Hexagonal Na2AgNbO4 from first principles

Na2AgNbO4 was derived from Na2CuNbO4 (P-6m2; itself a randomly generated crystal) by replacing Cu by Ag.

Structure relaxed by PBE in the program VASP. Relaxed separately: the machine-learned potential MACE-MPA-0.

Computing times, on virtual CPUs of a shared server
Method | k-points | One run
PBE (VASP) | 12×12×4 | 2.8 min on 2 CPUs
MACE-MPA-0 | n/a | under 1 s on 1 CPU
One run is the wall time to compute the 8-atom cell from scratch, at fixed geometry with those k-points, plus any analysis of its bands, orbitals and charges, which differs between methods.

A machine-learned potential finds that this structure, once disturbed, distorts and gains at least 160 meV per atom. The density of states is a broadened average over interpolated bands, and can be 20% or more from the value at the Fermi level itself.

data_Na2AgNbO4
_symmetry_space_group_name_H-M 'P-6m2'
_symmetry_Int_Tables_number 187
_cell_length_a 3.627
_cell_length_b 3.627
_cell_length_c 10.521
_cell_angle_alpha 90
_cell_angle_beta 90
_cell_angle_gamma 120
loop_
_atom_site_label
_atom_site_fract_x
_atom_site_fract_y
_atom_site_fract_z
O1 0.3333 0.6667 0.5
O2 0.6667 0.3333 0.179
O3 0 0 0
Na1 0 0 0.2705
Ag1 0.6667 0.3333 0.5
Nb1 0.6667 0.3333 0

Formation energy (eV/atom): PBE gives −1.554, MACE-MPA-0 gives −1.631
Volume per atom (Å³): PBE gives 14.98, MACE-MPA-0 gives 14.54
Density of states at E_F (states/eV per atom): PBE gives 0.20

It has no band gap in PBE, and the states at the Fermi level are mainly Nb d, O p and Ag d.

At 0 K, MACE-MPA-0 finds it unstable, with imaginary vibration at the zone centre (down to 94i cm⁻¹).